Relaxed crystal structures

TlBSe3 (Cc), relaxed in PBE:
{"group": "Cc", "cell": {"a": 7.491, "b": 12.531, "c": 6.238, "beta": 115.95}, "sites": [["Tl", "4a", 0, 0.1631, 0], ["B", "4a", 0.0236, 0.4778, 0.5872], ["Se", "4a", 0.1939, 0.4486, 0.9442], ["Se", "4a", 0.2689, 0.0645, 0.5353], ["Se", "4a", 0.4123, 0.1623, 0.9028]]}

BaB2Se6 (Cmce), relaxed in PBE:
{"group": "Cmce", "cell": {"a": 11.526, "b": 7.719, "c": 10.68}, "sites": [["Ba", "4b", 0.5, 0, 0], ["B", "8d", 0.1127, 0, 0], ["Se", "8f", 0, 0.9013, 0.135], ["Se", "16g", 0.2061, 0.1862, 0.0913]]}

CuBSe2 (I-42d), relaxed in PBE:
{"group": "I-42d", "cell": {"a": 5.328, "c": 9.733}, "sites": [["Cu", "4a", 0, 0, 0], ["B", "4b", 0, 0, 0.5], ["Se", "8d", 0.2975, 0.25, 0.125]]}

RbBSe3 (Cc), relaxed in PBE:
{"group": "Cc", "cell": {"a": 7.937, "b": 12.627, "c": 6.259, "beta": 112.39}, "sites": [["Rb", "4a", 0, 0.1685, 0], ["B", "4a", 0.0364, 0.4806, 0.6068], ["Se", "4a", 0.1931, 0.4483, 0.9474], ["Se", "4a", 0.305, 0.0709, 0.5732], ["Se", "4a", 0.4377, 0.1594, 0.9386]]}

BaB2Se4 (Cc), relaxed in PBE:
{"group": "Cc", "cell": {"a": 7.078, "b": 16.769, "c": 6.432, "beta": 110.31}, "sites": [["Ba", "4a", 0.26, 0.156, 0.071], ["B", "4a", 0.8338, 0.9807, 0.9594], ["B", "4a", 0.5707, 0.134, 0.6438], ["Se", "4a", 0.0195, 0.9901, 0.7764], ["Se", "4a", 0.5721, 0.0501, 0.8549], ["Se", "4a", 0.736, 0.1371, 0.4536], ["Se", "4a", 0.3726, 0.218, 0.5957]]}

BaB2Se4 (I422), relaxed in PBE:
{"group": "I422", "cell": {"a": 7.964, "c": 5.582}, "sites": [["Ba", "2a", 0, 0, 0], ["B", "4c", 0, 0.5, 0], ["Se", "8j", 0.1373, 0.6373, 0.25]]}

BaB2Se4 (Cccm), relaxed in PBE:
{"group": "Cccm", "cell": {"a": 5.582, "b": 11.263, "c": 11.289}, "sites": [["Ba", "4a", 0, 0, 0.25], ["B", "8l", 0.0002, 0.2525, 0], ["Se", "8k", 0.25, 0.25, 0.1371], ["Se", "8l", 0.7535, 0.1127, 0]]}

BaB2Se4 (P4/nbm), relaxed in PBE:
{"group": "P4/nbm", "origin": 1, "cell": {"a": 7.958, "c": 5.581}, "sites": [["Ba", "2a", 0, 0, 0], ["B", "2c", 0, 0.5, 0], ["B", "2d", 0, 0.5, 0.5], ["Se", "8m", 0.1376, 0.6376, 0.2511]]}

TlBSe2 (C2/m), relaxed in PBE:
{"group": "C2/m", "cell": {"a": 11.61, "b": 5.498, "c": 7.078, "beta": 113.93}, "sites": [["Tl", "4i", 0.3255, 0, 0.3669], ["B", "4g", 0, 0.2498, 0], ["Se", "4i", 0.0304, 0, 0.2357], ["Se", "4i", 0.145, 0.5, 0.0577]]}

LaBSe3 (Pna21), relaxed in PBE:
{"group": "Pna2_1", "cell": {"a": 8.215, "b": 6.302, "c": 9.476}, "sites": [["La", "4a", 0.3851, 0.0751, 0], ["B", "4a", 0.3526, 0.5985, 0.1705], ["Se", "4a", 0.4983, 0.5919, 0.0084], ["Se", "4a", 0.1987, 0.3641, 0.2028], ["Se", "4a", 0.326, 0.845, 0.2955]]}

Li2B2Se5 (Cmcm), relaxed in PBE:
{"group": "Cmcm", "cell": {"a": 17.009, "b": 6.943, "c": 7.417}, "sites": [["Li", "8e", 0.2371, 0, 0], ["B", "8g", 0.0877, 0.3522, 0.25], ["Se", "4c", 0, 0.1708, 0.25], ["Se", "8g", 0.0701, 0.6274, 0.25], ["Se", "8g", 0.1978, 0.2677, 0.25]]}

SrB2Se4 (Cccm), relaxed in PBE:
{"group": "Cccm", "cell": {"a": 5.56, "b": 10.805, "c": 10.839}, "sites": [["Sr", "4a", 0, 0, 0.25], ["B", "8l", 0.0004, 0.2539, 0], ["Se", "8k", 0.25, 0.25, 0.1432], ["Se", "8l", 0.7564, 0.1067, 0]]}
